Relaxed crystal structures

EuSO4 (P21/c), relaxed in r2SCAN:
{"group": "P2_1/n", "cell": {"a": 6.896, "b": 7.163, "c": 6.595, "beta": 102.49}, "sites": [["Eu", "4e", 0.2794, 0.1601, 0.1017], ["S", "4e", 0.3045, 0.1646, 0.613], ["O", "4e", 0.252, 0.0136, 0.4581], ["O", "4e", 0.3741, 0.3263, 0.5043], ["O", "4e", 0.4675, 0.1098, 0.7887], ["O", "4e", 0.1333, 0.2144, 0.7024]]}
